Relaxed point defects in Pr2O3 (Ia-3)

Each is one defect in a periodic cell, named by the atoms that it adds and removes. Nearby atoms may have rearranged, and its site needn't be the most stable one. Unless it was free, the lattice is the bulk crystal's, which may come from another functional.

O in place of one Pr atom (O49Pr31, charge -3), loosely relaxed in r2SCAN:
80
Lattice="0 0 -11.2639 0 11.2639 0 11.2639 0 0" pbc="T T T"
Pr 2.777 5.258 -11.239
Pr 0.04 8.414 -10.971
Pr 5.6 2.835 -10.943
O 4.197 1.193 -10.286
O 0.963 4.21 -10.076
O 7.416 4.245 -10.058
O 1.711 7.031 -10.053
O 9.587 9.833 -10.096
O 4.424 9.497 -9.952
O 10.051 1.624 -9.938
O 4.45 4.626 -9.856
O 6.919 7.286 -9.942
O 7.062 1.201 -9.615
O 9.932 6.861 -9.605
O 1.382 10.006 -9.639
Pr 5.301 0.025 -8.523
Pr 8.464 2.774 -8.491
Pr 5.992 5.597 -8.505
Pr 2.856 8.43 -8.495
Pr 8.463 8.42 -8.488
Pr 10.955 11.219 -8.471
Pr 0.331 5.616 -8.417
O 9.865 4.334 -7.405
O 7.017 9.986 -7.371
O 4.325 6.861 -7.348
O 1.211 0.924 -7.101
O 6.884 3.927 -7.028
O 1.312 7.407 -7.028
O 10.019 9.534 -7.03
O 9.516 1.31 -6.902
O 4.674 1.415 -6.857
O 1.72 4.215 -6.881
O 7.365 6.99 -6.883
O 3.967 9.829 -6.9
Pr 0.014 2.681 -6.006
Pr 5.664 8.436 -6.026
O 0.855 4.884 -5.822
Pr 2.888 0.327 -5.706
Pr 8.481 5.232 -5.687
Pr 8.432 10.884 -5.676
Pr 2.893 6.012 -5.616
Pr 5.646 2.768 -5.328
Pr 0.062 8.45 -5.322
O 9.617 6.969 -4.462
O 7.341 1.331 -4.399
O 3.981 4.267 -4.432
O 1.734 9.893 -4.403
O 1.245 1.666 -4.256
O 9.951 3.839 -4.303
O 4.444 7.315 -4.274
O 6.885 9.542 -4.281
O 7.022 4.401 -3.968
O 9.915 10.014 -3.992
O 4.299 1.234 -3.895
O 1.401 6.941 -3.916
Pr 2.824 2.802 -2.856
Pr 10.975 5.547 -2.95
Pr 8.494 8.404 -2.857
Pr 8.44 2.797 -2.825
Pr 5.306 5.596 -2.825
Pr 2.846 8.453 -2.824
Pr 5.994 11.249 -2.819
Pr 0.367 11.255 -2.842
O 1.374 4.358 -1.782
O 9.89 1.193 -1.729
O 7.045 6.826 -1.716
O 4.307 10 -1.702
O 6.881 1.651 -1.381
O 4.405 3.908 -1.447
O 10.089 7.25 -1.44
O 1.241 9.559 -1.416
O 1.695 1.35 -1.264
O 9.608 4.244 -1.299
O 3.956 6.972 -1.267
O 7.351 9.842 -1.266
Pr 5.647 8.391 -0.369
Pr 0.024 2.819 -0.35
Pr 8.467 0.308 -0.028
Pr 8.517 5.938 -0.03
Pr 2.86 10.928 -0.021

O in place of one Pr atom (O49Pr31, charge -5), loosely relaxed in r2SCAN:
80
Lattice="0 0 -11.2639 0 11.2639 0 11.2639 0 0" pbc="T T T"
Pr 2.739 5.274 -11.244
Pr 8.417 5.952 -11.229
Pr 11.241 8.418 -10.952
Pr 5.575 2.851 -10.922
O 4.164 1.188 -10.311
O 0.95 4.172 -10.08
O 1.667 7.046 -10.057
O 9.529 9.833 -10.079
O 10.045 1.59 -9.952
O 7.372 4.24 -10.012
O 6.901 7.366 -9.96
O 4.352 9.516 -9.966
O 4.435 4.671 -9.938
O 1.317 10.039 -9.674
O 7.046 1.212 -9.602
O 9.888 6.851 -9.581
Pr 5.276 0.02 -8.53
Pr 8.49 2.791 -8.488
Pr 8.406 8.382 -8.468
Pr 2.781 8.483 -8.474
Pr 10.915 11.216 -8.451
Pr 0.34 5.579 -8.409
Pr 5.816 5.454 -8.298
O 9.873 4.37 -7.368
O 4.305 7.093 -7.449
O 6.98 9.988 -7.366
O 1.191 0.956 -7.103
O 7.097 3.81 -6.96
O 1.25 7.381 -7.031
O 9.997 9.53 -7.019
O 9.522 1.301 -6.917
O 3.899 9.872 -6.895
O 4.673 1.322 -6.831
O 4.457 4.448 -6.812
O 7.313 6.973 -6.839
O 1.327 4.439 -6.589
Pr 0.025 2.737 -5.993
Pr 5.595 8.457 -6.029
Pr 2.974 5.809 -5.81
Pr 2.857 0.344 -5.689
Pr 8.461 5.233 -5.67
Pr 8.399 10.907 -5.671
Pr 5.452 2.959 -5.447
Pr 0.035 8.415 -5.317
O 7.362 1.305 -4.374
O 9.568 6.989 -4.42
O 1.688 9.881 -4.411
O 9.993 3.895 -4.285
O 4.431 7.305 -4.29
O 6.847 9.565 -4.274
O 1.208 1.657 -4.222
O 3.815 4.3 -4.17
O 6.971 4.424 -3.956
O 9.872 10.002 -3.979
O 4.24 1.245 -3.888
O 1.307 6.902 -3.897
Pr 5.957 0.032 -2.851
Pr 8.382 2.798 -2.869
Pr 10.913 5.593 -2.874
Pr 2.809 8.4 -2.881
Pr 2.79 2.773 -2.783
Pr 5.235 5.59 -2.806
Pr 8.418 8.415 -2.847
Pr 0.314 11.239 -2.842
O 1.303 4.345 -1.752
O 9.833 1.187 -1.738
O 6.992 6.839 -1.695
O 4.253 9.999 -1.735
O 6.854 1.686 -1.381
O 4.369 3.892 -1.394
O 10.006 7.28 -1.396
O 1.19 9.523 -1.432
O 9.527 4.244 -1.271
O 3.902 6.979 -1.271
O 7.294 9.87 -1.262
O 1.595 1.313 -1.224
Pr 11.222 2.816 -0.353
Pr 5.602 8.395 -0.357
Pr 8.422 0.312 -0.019
Pr 2.817 10.913 -0.047

O in place of one Pr atom (O49Pr31, charge -2, atomic moments summing to 0.9 μB), loosely relaxed in r2SCAN:
80
Lattice="0 0 -11.2639 0 11.2639 0 11.2639 0 0" pbc="T T T"
Pr 2.798 5.261 -11.253
Pr 0.034 8.429 -10.983
Pr 5.602 2.843 -10.941
O 4.221 1.184 -10.3
O 1.002 4.18 -10.053
O 7.419 4.252 -10.051
O 1.691 7.024 -10.057
O 9.587 9.837 -10.101
O 10.053 1.631 -9.934
O 4.451 4.629 -9.852
O 6.919 7.289 -9.943
O 4.409 9.484 -9.943
O 7.071 1.226 -9.591
O 9.925 6.855 -9.614
O 1.381 10.007 -9.642
Pr 5.289 0.03 -8.517
Pr 8.466 2.785 -8.498
Pr 5.998 5.6 -8.503
Pr 0.315 5.657 -8.495
Pr 2.851 8.438 -8.5
Pr 8.452 8.432 -8.492
Pr 10.95 11.209 -8.481
O 9.911 4.339 -7.366
O 7.011 9.991 -7.376
O 4.329 6.873 -7.35
O 1.195 0.915 -7.089
O 6.901 3.934 -7.022
O 1.299 7.345 -7.027
O 10.02 9.527 -7.033
O 9.494 1.3 -6.91
O 4.663 1.421 -6.857
O 1.734 4.161 -6.874
O 7.37 6.995 -6.883
O 3.958 9.827 -6.905
Pr 11.222 2.599 -5.993
Pr 5.672 8.448 -6.03
O 0.899 4.807 -5.881
Pr 2.89 0.325 -5.7
Pr 8.469 5.247 -5.662
Pr 8.422 10.877 -5.671
Pr 2.939 6.059 -5.616
Pr 5.646 2.767 -5.331
Pr 0.052 8.461 -5.319
O 3.961 4.271 -4.454
O 9.629 6.973 -4.451
O 7.344 1.333 -4.398
O 1.732 9.886 -4.402
O 1.245 1.668 -4.258
O 9.977 3.858 -4.295
O 4.443 7.324 -4.279
O 6.876 9.551 -4.278
O 7.023 4.399 -3.963
O 9.915 10.013 -3.994
O 4.296 1.238 -3.893
O 1.41 6.911 -3.941
Pr 10.965 5.565 -2.907
Pr 8.48 8.415 -2.856
Pr 2.83 2.799 -2.848
Pr 8.445 2.795 -2.823
Pr 5.305 5.598 -2.829
Pr 2.841 8.451 -2.818
Pr 0.367 11.255 -2.842
Pr 5.991 11.259 -2.81
O 1.375 4.358 -1.769
O 9.896 1.194 -1.719
O 7.034 6.832 -1.722
O 4.301 9.995 -1.706
O 4.41 3.915 -1.451
O 6.891 1.664 -1.374
O 10.072 7.265 -1.434
O 1.241 9.561 -1.416
O 1.694 1.346 -1.264
O 9.608 4.245 -1.29
O 3.957 6.974 -1.27
O 7.349 9.85 -1.263
Pr 0.029 2.809 -0.356
Pr 5.645 8.398 -0.369
Pr 8.463 0.317 -0.027
Pr 8.496 5.94 -0.041
Pr 2.865 10.93 -0.024

O in place of one Pr atom (O49Pr31, charge -4, atomic moments summing to 0.8 μB), relaxed in r2SCAN:
80
Lattice="0 0 -11.2639 0 11.2639 0 11.2639 0 0" pbc="T T T"
Pr 2.741 5.265 -11.245
Pr 8.433 5.953 -11.246
Pr 5.582 2.837 -10.926
Pr 11.245 8.426 -10.937
O 4.172 1.174 -10.313
O 0.949 4.174 -10.092
O 9.526 9.844 -10.072
O 7.373 4.251 -10.013
O 1.672 7.04 -10.05
O 10.034 1.619 -9.941
O 4.43 4.644 -9.904
O 6.863 7.312 -9.923
O 4.362 9.499 -9.948
O 7.042 1.215 -9.594
O 9.88 6.86 -9.585
O 1.325 10.031 -9.642
Pr 5.267 0.018 -8.525
Pr 8.464 2.793 -8.473
Pr 8.407 8.398 -8.467
Pr 2.795 8.461 -8.472
Pr 5.879 5.506 -8.386
Pr 0.341 5.582 -8.425
Pr 10.903 11.23 -8.447
O 9.865 4.37 -7.364
O 4.298 7.017 -7.387
O 6.983 9.995 -7.362
O 1.18 0.954 -7.095
O 7.021 3.876 -6.971
O 1.256 7.375 -7.013
O 9.993 9.528 -7.017
O 9.505 1.316 -6.906
O 4.327 4.324 -6.939
O 3.905 9.861 -6.894
O 4.655 1.357 -6.831
O 7.315 6.982 -6.849
O 1.36 4.433 -6.615
Pr 0.022 2.74 -6
Pr 5.602 8.454 -6.02
Pr 2.882 5.877 -5.756
Pr 2.842 0.337 -5.685
Pr 8.458 5.242 -5.665
Pr 8.398 10.908 -5.67
Pr 5.513 2.879 -5.387
Pr 0.02 8.428 -5.311
O 7.316 1.342 -4.406
O 9.569 6.995 -4.416
O 1.687 9.873 -4.407
O 9.998 3.901 -4.282
O 4.419 7.307 -4.28
O 6.851 9.57 -4.268
O 1.219 1.668 -4.227
O 3.882 4.293 -4.246
O 6.985 4.415 -3.952
O 1.344 6.858 -3.951
O 9.875 10.014 -3.983
O 4.256 1.252 -3.89
Pr 8.403 2.797 -2.86
Pr 10.909 5.594 -2.87
Pr 2.801 8.404 -2.866
Pr 5.959 0.018 -2.834
Pr 2.795 2.791 -2.803
Pr 5.247 5.599 -2.807
Pr 8.43 8.427 -2.838
Pr 0.332 11.242 -2.841
O 1.317 4.358 -1.765
O 9.847 1.189 -1.742
O 6.998 6.85 -1.692
O 4.252 9.991 -1.735
O 6.863 1.686 -1.39
O 4.37 3.902 -1.401
O 10.017 7.283 -1.393
O 1.193 9.523 -1.423
O 9.531 4.246 -1.272
O 3.905 6.983 -1.267
O 1.625 1.321 -1.234
O 7.294 9.871 -1.249
Pr 11.232 2.815 -0.365
Pr 5.599 8.396 -0.357
Pr 8.429 0.33 -0.021
Pr 2.819 10.898 -0.034

O in place of one Pr atom (O49Pr31, charge +2, atomic moments summing to 2.5 μB), loosely relaxed in r2SCAN:
80
Lattice="0 0 -11.2639 0 11.2639 0 11.2639 0 0" pbc="T T T"
Pr 8.421 0.354 -11.255
Pr 11.225 8.468 -10.96
Pr 5.683 2.914 -10.931
O 4.088 1.304 -10.176
O 7.383 4.289 -9.993
O 1.602 6.953 -10.015
O 9.558 9.903 -10.05
O 10.041 1.708 -9.86
O 6.836 7.333 -9.901
O 4.362 9.601 -9.908
O 4.385 4.522 -9.731
O 6.996 1.253 -9.571
O 9.839 6.916 -9.609
O 1.344 9.99 -9.597
O 1.333 3.864 -9.519
Pr 2.808 8.455 -8.453
Pr 8.391 8.49 -8.469
Pr 5.308 11.227 -8.472
Pr 8.433 2.816 -8.428
O 2.049 3.369 -8.432
Pr 5.972 5.638 -8.433
Pr 0.181 5.851 -8.424
Pr 10.919 11.231 -8.438
O 1.785 4.127 -7.285
O 9.964 4.392 -7.283
O 4.258 6.895 -7.311
O 6.973 10.041 -7.317
O 1.231 1.067 -7.139
O 6.88 3.961 -6.969
O 1.214 7.257 -6.966
O 10.001 9.541 -6.995
O 4.535 1.532 -6.868
O 7.332 7.014 -6.859
O 3.939 9.892 -6.888
O 9.548 1.365 -6.829
Pr 11.217 2.71 -5.991
Pr 5.639 8.463 -5.977
Pr 2.76 0.328 -5.631
Pr 8.467 5.296 -5.611
Pr 2.892 6.021 -5.602
Pr 8.424 10.915 -5.613
Pr 11.234 8.453 -5.262
Pr 5.673 2.877 -5.229
O 7.324 1.381 -4.377
O 3.898 4.277 -4.41
O 9.587 6.991 -4.373
O 1.667 9.893 -4.389
O 10.053 3.937 -4.26
O 4.355 7.299 -4.303
O 6.844 9.589 -4.254
O 1.224 1.719 -4.226
O 4.263 1.273 -3.97
O 7.013 4.419 -3.92
O 1.38 6.84 -3.95
O 9.882 10.037 -3.942
Pr 0.331 0.006 -2.831
Pr 5.963 0.022 -2.809
Pr 2.816 2.818 -2.785
Pr 8.458 2.824 -2.81
Pr 10.937 5.617 -2.784
Pr 5.294 5.651 -2.821
Pr 2.795 8.457 -2.823
Pr 8.435 8.45 -2.816
O 6.972 6.885 -1.687
O 4.24 10.024 -1.699
O 9.925 1.261 -1.641
O 1.359 4.379 -1.52
O 6.885 1.71 -1.372
O 4.416 3.986 -1.409
O 10.011 7.304 -1.379
O 1.215 9.576 -1.39
O 1.667 1.356 -1.225
O 9.59 4.25 -1.213
O 3.936 7.011 -1.239
O 7.308 9.915 -1.235
Pr 11.217 2.738 -0.351
Pr 5.633 8.468 -0.355
Pr 2.904 5.349 -0.005
Pr 8.417 5.986 -0.024
Pr 2.756 10.884 -0.039

Pr in place of one O atom (O47Pr33, charge +1, atomic moments summing to 1.3 μB), loosely relaxed in r2SCAN:
80
Lattice="0 0 -11.2639 0 11.2639 0 11.2639 0 0" pbc="T T T"
Pr 8.461 0.315 -11.239
Pr 5.611 2.814 -11.186
Pr 2.787 5.313 -11.235
Pr 11.254 8.448 -10.932
O 4.057 1.343 -10.005
O 1.085 4.05 -9.959
O 7.204 4.232 -10.004
O 1.652 7.016 -10.016
O 4.266 9.429 -9.975
O 9.589 9.886 -10.011
O 10.118 1.665 -9.903
O 6.88 7.371 -9.908
O 9.87 6.843 -9.6
O 1.349 10.054 -9.584
O 7.052 1.22 -9.485
O 4.174 4.324 -9.502
Pr 2.429 2.7 -8.618
Pr 5.401 10.902 -8.581
Pr 8.712 2.904 -8.541
Pr 5.965 5.82 -8.459
Pr 0.308 5.681 -8.427
Pr 8.492 8.43 -8.426
Pr 2.741 8.452 -8.42
Pr 10.917 11.214 -8.419
Pr 5.575 2.728 -8.239
O 9.906 4.438 -7.257
O 4.239 6.893 -7.317
O 7.038 9.939 -7.276
O 1.348 1.153 -7.235
O 1.208 7.303 -6.974
O 10.035 9.57 -6.982
O 9.584 1.406 -6.893
O 6.877 4.054 -6.884
O 1.612 4.214 -6.925
O 7.306 7.002 -6.858
O 3.964 9.867 -6.883
Pr 11.261 2.802 -5.917
Pr 5.623 8.438 -5.928
Pr 2.81 5.917 -5.666
Pr 2.842 0.293 -5.608
Pr 8.451 5.315 -5.583
Pr 8.428 10.947 -5.64
Pr 11.261 8.446 -5.269
Pr 5.67 2.854 -5.019
O 9.585 7.018 -4.374
O 1.701 9.885 -4.394
O 7.367 1.353 -4.327
O 3.921 4.3 -4.331
O 4.369 7.308 -4.268
O 6.874 9.57 -4.252
O 1.233 1.66 -4.245
O 10.056 3.955 -4.232
O 1.367 6.84 -3.96
O 9.898 10.046 -3.953
O 4.263 1.246 -3.919
O 7.048 4.432 -3.847
Pr 2.76 2.838 -2.831
Pr 8.51 2.791 -2.807
Pr 5.267 5.68 -2.81
Pr 10.924 5.653 -2.801
Pr 2.797 8.42 -2.816
Pr 8.465 8.465 -2.808
Pr 0.346 11.246 -2.811
Pr 5.987 11.224 -2.821
O 9.913 1.207 -1.657
O 1.356 4.414 -1.67
O 6.996 6.884 -1.676
O 4.261 10.016 -1.703
O 6.911 1.633 -1.388
O 4.344 4 -1.394
O 10.013 7.309 -1.352
O 1.235 9.574 -1.363
O 1.707 1.379 -1.218
O 9.558 4.259 -1.21
O 3.931 6.99 -1.231
O 7.329 9.906 -1.232
Pr 11.259 2.818 -0.4
Pr 5.627 8.445 -0.382
Pr 8.428 5.975 -0.016
Pr 2.817 10.906 -0.015

Pr in place of one O atom (O47Pr33, charge +3), loosely relaxed in r2SCAN:
80
Lattice="0 0 -11.2639 0 11.2639 0 11.2639 0 0" pbc="T T T"
Pr 2.781 5.324 -11.25
Pr 8.48 0.305 -11.245
Pr 11.261 8.45 -10.937
O 7.193 4.249 -10.037
O 1.66 7.003 -10.013
O 9.587 9.885 -10.007
O 4.065 1.361 -9.894
O 10.142 1.656 -9.9
O 1.072 4.027 -9.931
O 6.886 7.398 -9.91
O 4.338 9.436 -9.934
O 9.877 6.846 -9.6
O 1.371 10.051 -9.583
O 7.042 1.29 -9.459
O 4.22 4.278 -9.39
Pr 2.351 2.743 -8.599
Pr 8.762 2.907 -8.542
Pr 5.968 5.871 -8.474
Pr 5.346 10.864 -8.54
Pr 5.504 2.648 -8.38
Pr 0.297 5.708 -8.415
Pr 2.73 8.439 -8.416
Pr 8.515 8.423 -8.423
Pr 10.924 11.196 -8.414
O 9.898 4.445 -7.25
O 4.244 6.9 -7.319
O 7.029 9.945 -7.304
O 1.348 1.173 -7.239
O 6.794 3.908 -6.997
O 1.213 7.312 -6.97
O 10.034 9.567 -6.976
O 9.59 1.416 -6.898
O 1.628 4.212 -6.919
O 7.288 6.968 -6.863
O 3.97 9.896 -6.884
Pr 11.252 2.806 -5.895
Pr 5.626 8.432 -5.916
Pr 2.803 0.289 -5.578
Pr 8.439 5.305 -5.582
Pr 2.806 5.938 -5.647
Pr 8.446 10.938 -5.639
Pr 11.256 8.442 -5.26
Pr 5.666 2.845 -4.992
O 9.564 6.997 -4.39
O 1.697 9.889 -4.384
O 7.35 1.349 -4.344
O 3.929 4.292 -4.338
O 4.364 7.318 -4.268
O 6.884 9.57 -4.266
O 1.228 1.661 -4.232
O 10.047 3.962 -4.236
O 1.365 6.847 -3.955
O 9.901 10.048 -3.954
O 4.262 1.253 -3.931
O 7.029 4.407 -3.873
Pr 2.751 2.84 -2.828
Pr 8.536 2.779 -2.834
Pr 5.269 5.702 -2.826
Pr 10.922 5.661 -2.801
Pr 2.789 8.425 -2.804
Pr 8.472 8.466 -2.813
Pr 0.342 11.237 -2.798
Pr 5.985 11.201 -2.832
O 6.997 6.883 -1.689
O 4.261 10.02 -1.685
O 9.911 1.199 -1.644
O 1.364 4.431 -1.645
O 6.918 1.625 -1.405
O 4.355 4.015 -1.386
O 10.021 7.318 -1.359
O 1.25 9.593 -1.345
O 1.724 1.388 -1.197
O 9.546 4.253 -1.222
O 3.927 6.98 -1.225
O 7.331 9.913 -1.229
Pr 11.248 2.819 -0.412
Pr 5.637 8.44 -0.402
Pr 5.702 2.872 -0.022
Pr 8.443 5.988 -0.031
Pr 2.814 10.914 -0.015

Pr in place of one O atom (O47Pr33, charge +5), relaxed in r2SCAN:
80
Lattice="0 0 -11.2639 0 11.2639 0 11.2639 0 0" pbc="T T T"
Pr 8.494 0.289 -11.247
Pr 11.244 8.437 -10.928
O 1.03 4.048 -9.953
O 1.67 7.019 -9.997
O 4.326 9.368 -9.991
O 9.583 9.885 -9.993
O 10.184 1.651 -9.89
O 6.988 4.12 -9.887
O 6.881 7.423 -9.908
O 4.081 1.319 -9.698
O 9.868 6.821 -9.6
O 1.36 10.05 -9.596
O 7.034 1.285 -9.456
O 4.144 4.261 -9.396
Pr 2.307 2.775 -8.677
Pr 5.442 10.769 -8.699
Pr 8.837 2.874 -8.534
Pr 5.912 5.972 -8.472
Pr 5.613 2.789 -8.441
Pr 0.304 5.73 -8.406
Pr 8.554 8.412 -8.397
Pr 2.703 8.478 -8.417
Pr 10.95 11.188 -8.407
O 4.233 6.998 -7.309
O 7.075 9.965 -7.305
O 1.406 1.19 -7.232
O 9.902 4.454 -7.239
O 1.219 7.331 -6.964
O 10.063 9.567 -6.965
O 4.072 10.094 -6.953
O 9.625 1.428 -6.9
O 6.742 3.88 -6.873
O 1.695 4.201 -6.933
O 7.264 6.963 -6.861
Pr 0.018 2.823 -5.89
Pr 5.643 8.493 -5.916
Pr 8.454 5.311 -5.567
Pr 2.811 5.979 -5.643
Pr 8.49 10.937 -5.629
Pr 2.716 0.217 -5.529
Pr 11.236 8.417 -5.246
Pr 5.75 2.925 -4.948
O 7.365 1.355 -4.361
O 3.944 4.307 -4.374
O 9.549 6.988 -4.378
O 1.676 9.864 -4.379
O 4.367 7.36 -4.272
O 6.91 9.583 -4.269
O 1.2 1.635 -4.218
O 10.046 3.963 -4.231
O 4.27 1.259 -4.092
O 1.357 6.836 -3.947
O 9.912 10.035 -3.934
O 7.023 4.372 -3.808
Pr 2.733 2.851 -2.876
Pr 5.976 11.192 -2.872
Pr 8.569 2.749 -2.818
Pr 5.254 5.727 -2.827
Pr 10.913 5.655 -2.792
Pr 2.776 8.408 -2.792
Pr 8.471 8.465 -2.801
Pr 0.326 11.219 -2.774
O 1.364 4.419 -1.668
O 6.999 6.866 -1.69
O 4.252 10.032 -1.709
O 9.92 1.179 -1.622
O 6.892 1.62 -1.428
O 4.344 3.992 -1.42
O 9.983 7.279 -1.323
O 1.244 9.585 -1.331
O 1.783 1.405 -1.183
O 9.522 4.227 -1.185
O 3.923 6.969 -1.24
O 7.318 9.929 -1.235
Pr 11.259 2.813 -0.426
Pr 5.64 8.427 -0.448
Pr 5.583 2.756 -0.088
Pr 2.761 5.346 -0.006
Pr 8.437 5.973 -0.034
Pr 2.785 10.877 -0.03

Pr in place of one O atom (O47Pr33, charge -1, atomic moments summing to 1.4 μB), loosely relaxed in r2SCAN:
80
Lattice="0 0 -11.2639 0 11.2639 0 11.2639 0 0" pbc="T T T"
Pr 2.813 10.926 -11.255
Pr 8.446 0.337 -11.232
Pr 2.798 5.317 -11.242
Pr 5.658 2.849 -11.117
Pr 0.001 8.456 -10.931
O 7.262 4.277 -10.059
O 4.029 1.329 -10.027
O 1.099 4.102 -9.959
O 1.652 7.019 -10.025
O 9.602 9.896 -10.025
O 10.02 1.674 -9.881
O 6.888 7.356 -9.916
O 4.294 9.438 -9.946
O 6.995 1.26 -9.623
O 4.226 4.385 -9.586
O 9.881 6.868 -9.616
O 1.357 10.028 -9.576
Pr 2.434 2.679 -8.617
Pr 5.968 5.738 -8.45
Pr 5.402 10.959 -8.544
Pr 8.504 2.81 -8.392
Pr 0.271 5.66 -8.428
Pr 2.762 8.426 -8.426
Pr 8.476 8.442 -8.449
Pr 10.932 11.256 -8.441
Pr 5.344 2.591 -8.162
O 9.869 4.425 -7.251
O 4.248 6.872 -7.309
O 7.037 9.879 -7.273
O 1.348 1.147 -7.2
O 1.205 7.296 -6.983
O 10.038 9.583 -7.003
O 9.644 1.375 -6.861
O 6.863 4.098 -6.92
O 1.548 4.244 -6.904
O 7.329 7.008 -6.859
O 3.942 9.825 -6.857
Pr 11.258 2.804 -5.916
Pr 5.627 8.415 -5.94
Pr 2.817 5.886 -5.68
Pr 8.376 10.975 -5.685
Pr 2.863 0.301 -5.627
Pr 8.447 5.324 -5.601
Pr 11.261 8.465 -5.29
Pr 5.737 2.822 -5.056
O 9.599 7.025 -4.386
O 1.698 9.886 -4.393
O 7.414 1.342 -4.255
O 3.927 4.292 -4.333
O 4.376 7.294 -4.264
O 6.86 9.57 -4.252
O 1.245 1.67 -4.239
O 10.063 3.97 -4.226
O 1.379 6.847 -3.965
O 9.896 10.054 -3.96
O 4.293 1.246 -3.929
O 7.062 4.435 -3.854
Pr 2.79 2.826 -2.825
Pr 8.526 2.809 -2.783
Pr 5.273 5.661 -2.815
Pr 10.945 5.651 -2.799
Pr 2.809 8.432 -2.826
Pr 8.473 8.477 -2.825
Pr 5.998 11.238 -2.805
Pr 0.347 11.256 -2.82
O 9.926 1.221 -1.652
O 1.367 4.396 -1.679
O 7.003 6.885 -1.687
O 4.265 10.024 -1.693
O 6.911 1.662 -1.392
O 4.36 3.996 -1.398
O 10.033 7.328 -1.374
O 1.238 9.577 -1.373
O 1.7 1.368 -1.235
O 9.601 4.271 -1.208
O 3.938 7.001 -1.241
O 7.334 9.897 -1.242
Pr 5.637 8.448 -0.366
Pr 0.003 2.8 -0.33
Pr 8.442 5.972 -0.007

Pr in place of one O atom (O47Pr33, charge -3), loosely relaxed in r2SCAN:
80
Lattice="0 0 -11.2639 0 11.2639 0 11.2639 0 0" pbc="T T T"
Pr 2.792 5.339 -11.258
Pr 8.417 0.267 -11.202
Pr 2.835 10.957 -11.211
Pr 5.695 2.883 -11.057
Pr 0.026 8.46 -10.952
O 7.33 4.266 -10.075
O 4.072 1.357 -10.004
O 1.644 7.017 -10.009
O 4.228 9.434 -9.982
O 9.696 9.894 -10.045
O 10.011 1.658 -9.866
O 1.059 4.13 -9.907
O 6.852 7.188 -9.924
O 7.032 1.313 -9.654
O 4.234 4.374 -9.687
O 9.872 6.892 -9.679
O 1.368 10.038 -9.58
Pr 5.614 10.905 -8.672
Pr 2.466 2.871 -8.509
Pr 8.387 8.479 -8.548
Pr 8.447 2.772 -8.387
Pr 5.917 5.628 -8.444
Pr 0.205 5.717 -8.414
Pr 2.78 8.454 -8.427
Pr 10.955 11.263 -8.437
Pr 5.133 2.401 -8.043
O 9.807 4.419 -7.273
O 4.24 6.879 -7.335
O 1.342 1.186 -7.195
O 7.062 9.842 -7.204
O 6.838 3.989 -6.953
O 1.212 7.318 -6.985
O 10.033 9.604 -7.013
O 9.641 1.372 -6.856
O 1.415 4.331 -6.85
O 7.27 6.958 -6.882
O 3.94 9.819 -6.864
Pr 5.611 8.418 -5.959
Pr 11.229 2.8 -5.904
Pr 2.901 0.335 -5.681
Pr 2.845 5.849 -5.707
Pr 8.359 10.983 -5.687
Pr 8.42 5.323 -5.623
Pr 0.008 8.479 -5.311
Pr 5.7 2.83 -5.043
O 9.614 7.003 -4.431
O 1.71 9.897 -4.389
O 3.922 4.323 -4.258
O 4.386 7.3 -4.262
O 6.858 9.553 -4.261
O 7.414 1.36 -4.235
O 1.243 1.684 -4.236
O 10.033 3.964 -4.225
O 1.393 6.852 -3.956
O 9.907 10.052 -3.962
O 4.294 1.265 -3.885
O 7.045 4.442 -3.854
Pr 8.477 8.458 -2.862
Pr 0.361 0 -2.823
Pr 2.796 2.826 -2.803
Pr 8.522 2.797 -2.75
Pr 10.96 5.642 -2.821
Pr 5.271 5.69 -2.781
Pr 2.839 8.454 -2.819
Pr 6.009 11.234 -2.808
O 9.933 1.217 -1.654
O 1.36 4.393 -1.656
O 7.03 6.89 -1.692
O 4.29 10.041 -1.682
O 6.904 1.656 -1.38
O 4.376 3.995 -1.391
O 10.065 7.322 -1.415
O 1.265 9.601 -1.372
O 7.386 9.89 -1.34
O 1.691 1.374 -1.235
O 9.631 4.261 -1.209
O 3.932 7.016 -1.222
Pr 0.006 2.778 -0.29
Pr 5.725 8.514 -0.29
Pr 8.451 5.955 -0.02
